Relaxed crystal structures

WSbI (P63mc), relaxed in r2SCAN+rVV10:
{"group": "P6_3mc", "cell": {"a": 3.519, "c": 14.209}, "sites": [["W", "2b", "1/3", "2/3", 0.25], ["Sb", "2b", "1/3", "2/3", 0.8815], ["I", "2b", "1/3", "2/3", 0.6199]]}

Tl2W3Te7I6 (P31m), relaxed in r2SCAN+rVV10:
{"group": "P31m", "cell": {"a": 10.496, "c": 7.378}, "sites": [["W", "3c", 0.1549, 0, 0.5], ["Te", "1a", 0, 0, 0.7898], ["Te", "3c", 0.6932, 0, 0.5596], ["Te", "3c", 0.8023, 0, 0.229], ["I", "3c", 0.3419, 0, 0.7939], ["I", "3c", 0.3979, 0, 0.3099], ["Tl", "2b", "1/3", "2/3", 0.5477]]}

Ge3W4Te8I6 (P312), relaxed in r2SCAN+rVV10:
{"group": "P312", "cell": {"a": 7.131, "c": 14.794}, "sites": [["W", "1a", 0, 0, 0], ["W", "3j", 0.4995, 0.5005, 0], ["Te", "2h", "1/3", "2/3", 0.1216], ["Te", "6l", 0.8341, 0.6665, 0.1207], ["Ge", "1b", 0, 0, 0.5], ["Ge", "1d", "1/3", "2/3", 0.5], ["Ge", "1f", "2/3", "1/3", 0.5], ["I", "6l", 0.3335, -0.0012, 0.3786]]}

WONI (Pnma), relaxed in r2SCAN+rVV10:
{"group": "Pbnm", "cell": {"a": 3.988, "b": 21.087, "c": 3.877}, "sites": [["W", "4c", 0.0804, 0.051, 0.25], ["N", "4c", 0.0032, 0.9562, 0.25], ["O", "4c", 0.5166, 0.0548, 0.25], ["I", "4c", -0.0083, 0.1774, 0.25]]}

NaW2O4I4Cl (Cc), relaxed in r2SCAN+rVV10:
{"group": "Cc", "cell": {"a": 41.376, "b": 3.841, "c": 7.529, "beta": 95.2}, "sites": [["W", "4a", 0.1468, 0.0507, 0.0886], ["O", "4a", 0.1468, -0.0001, 0.3387], ["O", "4a", 0.1469, 0.5162, 0.0887], ["I", "4a", 0.0815, 0.009, 0.0589], ["I", "4a", 0.2121, 0.0086, 0.1213], ["W", "4a", -0.1477, 0.0507, -0.0588], ["O", "4a", -0.1476, -0.0001, 0.1914], ["O", "4a", -0.1477, 0.5162, -0.0587], ["I", "4a", -0.0824, 0.009, -0.0234], ["I", "4a", -0.2129, 0.0086, -0.091], ["Na", "4a", -0.0004, -0.0001, -0.1493], ["Cl", "4a", -0.0004, 0.5004, 0.1025]]}

LiW2O4I2Br3 (C2/c), relaxed in r2SCAN+rVV10:
{"group": "C2/c", "cell": {"a": 39.36, "b": 3.854, "c": 7.475, "beta": 95.43}, "sites": [["Li", "4e", 0, 0.4991, 0.25], ["W", "8f", 0.1414, 0.4381, 0.3205], ["O", "8f", 0.142, 0.0193, 0.8208], ["O", "8f", 0.1419, 0.5, 0.0707], ["I", "8f", 0.2101, 0.4897, 0.3547], ["Br", "4a", 0, 0, 0], ["Br", "8f", 0.0789, 0.4949, 0.2893]]}

LiW2O4I2Br3 (P-1), relaxed in r2SCAN+rVV10:
{"group": "P-1", "cell": {"a": 19.789, "b": 7.671, "c": 7.442, "alpha": 90, "beta": 95.37, "gamma": 95.56}, "sites": [["W", "2i", 0.2829, 0.2899, 0.3201], ["W", "2i", 0.2829, 0.7899, 0.3211], ["W", "2i", 0.2829, 0.3515, 0.8201], ["W", "2i", 0.2829, 0.8515, 0.8211], ["O", "2i", 0.2841, 0.5617, 0.3479], ["O", "2i", 0.2841, 0.0616, 0.2939], ["O", "2i", 0.2841, 0.5804, 0.7939], ["O", "2i", 0.2841, 0.0804, 0.8479], ["O", "2i", 0.2839, 0.2949, 0.5718], ["O", "2i", 0.2839, 0.347, 0.0718], ["O", "2i", 0.2839, 0.847, 0.5699], ["O", "2i", 0.2839, 0.7949, 0.0699], ["I", "2i", 0.4201, 0.3501, 0.3545], ["I", "2i", 0.4201, 0.8501, 0.3549], ["I", "2i", 0.4201, 0.36, 0.8545], ["I", "2i", 0.4201, 0.86, 0.8549], ["Br", "2i", 0.158, 0.2872, 0.289], ["Br", "2i", 0.158, 0.7872, 0.29], ["Br", "2i", 0.158, 0.2917, 0.789], ["Br", "2i", 0.158, 0.7917, 0.79], ["Br", "1a", 0, 0, 0], ["Br", "1b", 0, 0, 0.5], ["Br", "1c", 0, 0.5, 0], ["Br", "1g", 0, 0.5, 0.5], ["Li", "2i", 0, 0.2496, 0.25], ["Li", "2i", 0, 0.7496, 0.25]]}

LiW2O4Br5 (Cc), no spin, relaxed in r2SCAN+rVV10:
{"group": "Cc", "cell": {"a": 37.559, "b": 3.836, "c": 7.549, "beta": 95.76}, "sites": [["W", "4a", 0.1473, 0.0555, 0.0937], ["O", "4a", 0.1473, 0.0059, 0.3298], ["O", "4a", 0.1473, 0.514, 0.0801], ["Br", "4a", 0.082, -0.0069, 0.0352], ["Br", "4a", 0.2126, -0.0042, 0.1015], ["W", "4a", -0.1491, 0.0555, -0.0542], ["O", "4a", -0.1491, 0.0059, 0.182], ["O", "4a", -0.1491, 0.5139, -0.0678], ["Br", "4a", -0.0838, -0.0069, -0.0475], ["Br", "4a", -0.2144, -0.0044, -0.1116], ["Li", "4a", -0.0009, 0.002, 0.0088], ["Br", "4a", -0.0009, 0.5012, 0.2568]]}

LiW2O4Br5 (P-1), relaxed in r2SCAN+rVV10:
{"group": "P-1", "cell": {"a": 18.922, "b": 7.607, "c": 7.468, "alpha": 90, "beta": 95.92, "gamma": 95.78}, "sites": [["W", "2i", 0.2963, 0.2942, 0.3422], ["W", "2i", 0.2963, 0.7978, 0.3483], ["W", "2i", 0.2963, 0.3537, 0.8422], ["W", "2i", 0.2964, 0.8501, 0.8483], ["O", "2i", 0.2964, 0.5674, 0.3713], ["O", "2i", 0.2964, 0.0672, 0.2946], ["O", "2i", 0.2963, 0.5807, 0.7946], ["O", "2i", 0.2964, 0.0806, 0.8713], ["O", "2i", 0.2964, 0.2844, 0.5827], ["O", "2i", 0.2963, 0.3635, 0.0827], ["O", "2i", 0.2964, 0.8586, 0.5818], ["O", "2i", 0.2964, 0.7893, 0.0818], ["Br", "2i", 0.4266, 0.3605, 0.3567], ["Br", "2i", 0.4268, 0.8572, 0.356], ["Br", "2i", 0.4266, 0.3527, 0.8569], ["Br", "2i", 0.4268, 0.8561, 0.8558], ["Br", "2i", 0.1661, 0.2968, 0.2882], ["Br", "2i", 0.1659, 0.7927, 0.2867], ["Br", "2i", 0.1661, 0.2857, 0.7881], ["Br", "2i", 0.1659, 0.7898, 0.7868], ["Br", "1a", 0, 0, 0], ["Br", "1b", 0, 0, 0.5], ["Br", "1c", 0, 0.5, 0], ["Br", "1g", 0, 0.5, 0.5], ["Li", "2i", -0.0002, 0.2492, 0.2498], ["Li", "2i", 0.0002, 0.7493, 0.2502]]}

LiW2O4IBr4 (P-1), relaxed in r2SCAN+rVV10:
{"group": "P-1", "cell": {"a": 19.436, "b": 7.646, "c": 7.433, "alpha": 89.99, "beta": 95.45, "gamma": 95.07}, "sites": [["W", "2i", 0.287, 0.2835, 0.325], ["W", "2i", 0.289, 0.7855, 0.3382], ["W", "2i", 0.2872, 0.3449, 0.8251], ["W", "2i", 0.289, 0.8438, 0.8382], ["O", "2i", 0.2895, 0.5565, 0.361], ["O", "2i", 0.2881, 0.0558, 0.2922], ["O", "2i", 0.2887, 0.5731, 0.7923], ["O", "2i", 0.2889, 0.0728, 0.861], ["O", "2i", 0.2876, 0.282, 0.5766], ["O", "2i", 0.2877, 0.3468, 0.0766], ["O", "2i", 0.2895, 0.8459, 0.576], ["O", "2i", 0.2896, 0.7834, 0.076], ["I", "2i", 0.4262, 0.3419, 0.3588], ["Br", "2i", 0.4165, 0.8424, 0.3509], ["I", "2i", 0.4262, 0.3447, 0.8588], ["Br", "2i", 0.4166, 0.8481, 0.851], ["Br", "2i", 0.16, 0.2884, 0.2933], ["Br", "2i", 0.1622, 0.7831, 0.2877], ["Br", "2i", 0.1601, 0.2842, 0.7934], ["Br", "2i", 0.1621, 0.7879, 0.7876], ["Br", "1a", 0, 0, 0], ["Br", "1b", 0, 0, 0.5], ["Br", "1c", 0, 0.5, 0], ["Br", "1g", 0, 0.5, 0.5], ["Li", "2i", 0.0009, 0.2496, 0.2499], ["Li", "2i", -0.001, 0.7494, 0.2501]]}

Li2W4O8I3Br7 (P-1), relaxed in r2SCAN:
{"group": "P-1", "cell": {"a": 20.364, "b": 7.752, "c": 7.494, "alpha": 89.99, "beta": 95.22, "gamma": 91.58}, "sites": [["W", "2i", 0.2875, 0.3277, 0.3235], ["W", "2i", 0.2881, 0.8277, 0.3295], ["W", "2i", 0.2877, 0.3903, 0.8236], ["W", "2i", 0.2889, 0.8905, 0.8297], ["O", "2i", 0.2886, 0.6011, 0.3178], ["O", "2i", 0.2884, 0.1009, 0.3288], ["O", "2i", 0.289, 0.6165, 0.8289], ["O", "2i", 0.2894, 0.1165, 0.8179], ["O", "2i", 0.2884, 0.364, 0.5729], ["O", "2i", 0.2882, 0.3537, 0.0729], ["O", "2i", 0.2891, 0.8518, 0.5732], ["O", "2i", 0.2892, 0.866, 0.0733], ["I", "2i", 0.4202, 0.3647, 0.355], ["I", "2i", 0.4206, 0.8665, 0.3492], ["I", "2i", 0.4206, 0.3685, 0.8561], ["Br", "2i", 0.4103, 0.8694, 0.8483], ["Br", "2i", 0.1664, 0.3511, 0.2928], ["Br", "2i", 0.1673, 0.8508, 0.2868], ["Br", "2i", 0.1669, 0.3507, 0.7926], ["Br", "2i", 0.1681, 0.8521, 0.7876], ["Br", "1a", 0, 0, 0], ["Br", "1b", 0, 0, 0.5], ["Br", "1c", 0, 0.5, 0], ["Br", "1g", 0, 0.5, 0.5], ["Li", "2i", 0.0014, 0.25, 0.2502], ["Li", "2i", 0.0003, 0.7496, 0.2502]]}

Li2W4O8I3Br7 (P-1), relaxed in r2SCAN+rVV10:
{"group": "P-1", "cell": {"a": 19.634, "b": 7.653, "c": 7.436, "alpha": 89.98, "beta": 95.35, "gamma": 95.34}, "sites": [["W", "2i", 0.2844, 0.293, 0.3221], ["W", "2i", 0.2852, 0.7927, 0.3268], ["W", "2i", 0.2847, 0.3539, 0.8223], ["W", "2i", 0.2863, 0.8548, 0.8269], ["O", "2i", 0.2858, 0.5646, 0.2909], ["O", "2i", 0.2855, 0.0643, 0.3532], ["O", "2i", 0.2863, 0.582, 0.8539], ["O", "2i", 0.2867, 0.0821, 0.7905], ["O", "2i", 0.2854, 0.3536, 0.5708], ["O", "2i", 0.2852, 0.2931, 0.0706], ["O", "2i", 0.2865, 0.7915, 0.5733], ["O", "2i", 0.2866, 0.8556, 0.0732], ["I", "2i", 0.4223, 0.3512, 0.3552], ["I", "2i", 0.4229, 0.8542, 0.3498], ["I", "2i", 0.4228, 0.3562, 0.8571], ["Br", "2i", 0.4128, 0.8558, 0.8494], ["Br", "2i", 0.1584, 0.2922, 0.2913], ["Br", "2i", 0.1595, 0.7923, 0.2851], ["Br", "2i", 0.1591, 0.2922, 0.7907], ["Br", "2i", 0.1606, 0.7936, 0.7861], ["Br", "1a", 0, 0, 0], ["Br", "1b", 0, 0, 0.5], ["Br", "1c", 0, 0.5, 0], ["Br", "1g", 0, 0.5, 0.5], ["Li", "2i", 0.0009, 0.2497, 0.25], ["Li", "2i", -0.0002, 0.7494, 0.2501]]}

Li2W4O8I3Br7 (P-1), relaxed in r2SCAN+rVV10:
{"group": "P-1", "cell": {"a": 37.68, "b": 3.913, "c": 7.506, "alpha": 90, "beta": 89.96, "gamma": 89.98}, "sites": [["Li", "2i", 0.0018, 0.7499, 0.125], ["Li", "2i", 0.0018, 0.75, 0.625], ["Br", "2i", 0.0395, 0.2498, 0.1249], ["Br", "2i", 0.0396, 0.2499, 0.6249], ["Br", "2i", 0.1145, 0.7455, 0.3744], ["Br", "2i", 0.1145, 0.7534, 0.8751], ["W", "2i", 0.1793, 0.8142, 0.3757], ["W", "2i", 0.1793, 0.6841, 0.8756], ["O", "2i", 0.1799, 0.262, 0.3751], ["O", "2i", 0.1799, 0.2363, 0.8751], ["O", "2i", 0.1796, 0.7495, 0.625], ["O", "2i", 0.1798, 0.7488, 0.1251], ["I", "2i", 0.2505, 0.7499, 0.3762], ["I", "2i", 0.2505, 0.7478, 0.8725], ["I", "2i", 0.329, 0.2484, 0.1259], ["Br", "2i", 0.3339, 0.2536, 0.6274], ["W", "2i", 0.3998, 0.3143, 0.1425], ["W", "2i", 0.399, 0.182, 0.6423], ["O", "2i", 0.3995, 0.7625, 0.1353], ["O", "2i", 0.3987, 0.7361, 0.6351], ["O", "2i", 0.3992, 0.253, 0.3841], ["O", "2i", 0.3991, 0.2442, 0.8839], ["Br", "2i", 0.4645, 0.2454, 0.1257], ["Br", "2i", 0.4637, 0.2541, 0.6265]]}

Li2W4O8I3Br7 (P-1), relaxed in r2SCAN+rVV10:
{"group": "P-1", "cell": {"a": 38.027, "b": 3.864, "c": 7.49, "alpha": 90, "beta": 89.96, "gamma": 90}, "sites": [["Li", "2i", 0.0297, 0.7503, 0.3749], ["Li", "2i", 0.0297, 0.7497, 0.8749], ["Br", "2i", 0.0383, 0.25, 0.1249], ["Br", "2i", 0.0383, 0.25, 0.6249], ["Br", "2i", 0.1166, 0.7518, 0.3745], ["Br", "2i", 0.1166, 0.7474, 0.8753], ["W", "2i", 0.181, 0.8111, 0.3752], ["W", "2i", 0.181, 0.6882, 0.8752], ["O", "2i", 0.1816, 0.267, 0.3749], ["O", "2i", 0.1816, 0.2324, 0.875], ["O", "2i", 0.1814, 0.7498, 0.6249], ["O", "2i", 0.1816, 0.7495, 0.125], ["I", "2i", 0.2517, 0.7572, 0.3763], ["I", "2i", 0.2517, 0.7422, 0.8727], ["I", "2i", 0.33, 0.253, 0.1261], ["Br", "2i", 0.3347, 0.247, 0.6274], ["W", "2i", 0.4003, 0.3088, 0.1408], ["W", "2i", 0.3994, 0.1838, 0.6407], ["O", "2i", 0.4001, 0.765, 0.1336], ["O", "2i", 0.3991, 0.7306, 0.6333], ["O", "2i", 0.3996, 0.2509, 0.3832], ["O", "2i", 0.3996, 0.2432, 0.883], ["Br", "2i", 0.4647, 0.2505, 0.1258], ["Br", "2i", 0.4637, 0.248, 0.6265]]}

Li2W4O8I3Br7 (P-1), relaxed in r2SCAN+rVV10:
{"group": "P-1", "cell": {"a": 38.024, "b": 5.375, "c": 5.36, "alpha": 90.02, "beta": 90.01, "gamma": 90.22}, "sites": [["Li", "2i", 0.0297, 0.7514, 0.0001], ["Li", "2i", 0.0297, 0.2514, 0.5], ["Br", "2i", 0.0383, 0.2509, 0.0001], ["Br", "2i", 0.0383, 0.7509, 0.5001], ["Br", "2i", 0.1168, 0.7431, -0.0009], ["Br", "2i", 0.1168, 0.2432, 0.5015], ["W", "2i", 0.1811, 0.7889, 1.0022], ["W", "2i", 0.1811, 0.2889, 0.4979], ["O", "2i", 0.1816, 0.9929, 0.2691], ["O", "2i", 0.1816, 0.4929, 0.2315], ["O", "2i", 0.1817, 0.5263, 0.7347], ["O", "2i", 0.1816, 0.0263, 0.766], ["I", "2i", 0.2518, 0.7492, -0.0004], ["I", "2i", 0.2517, 0.2489, 0.5013], ["I", "2i", 0.3301, 0.2464, 0.002], ["Br", "2i", 0.3353, 0.7417, 0.4979], ["W", "2i", 0.4002, 0.191, -0.0039], ["W", "2i", 0.3998, 0.6913, 0.5035], ["O", "2i", 0.3997, 0.4496, 0.2755], ["O", "2i", 0.3998, 0.9494, 0.2236], ["O", "2i", 0.3999, 0.0008, 0.7226], ["O", "2i", 0.3997, 0.5005, 0.7764], ["Br", "2i", 0.4643, 0.249, 0.0026], ["Br", "2i", 0.4641, 0.7467, 0.4974]]}
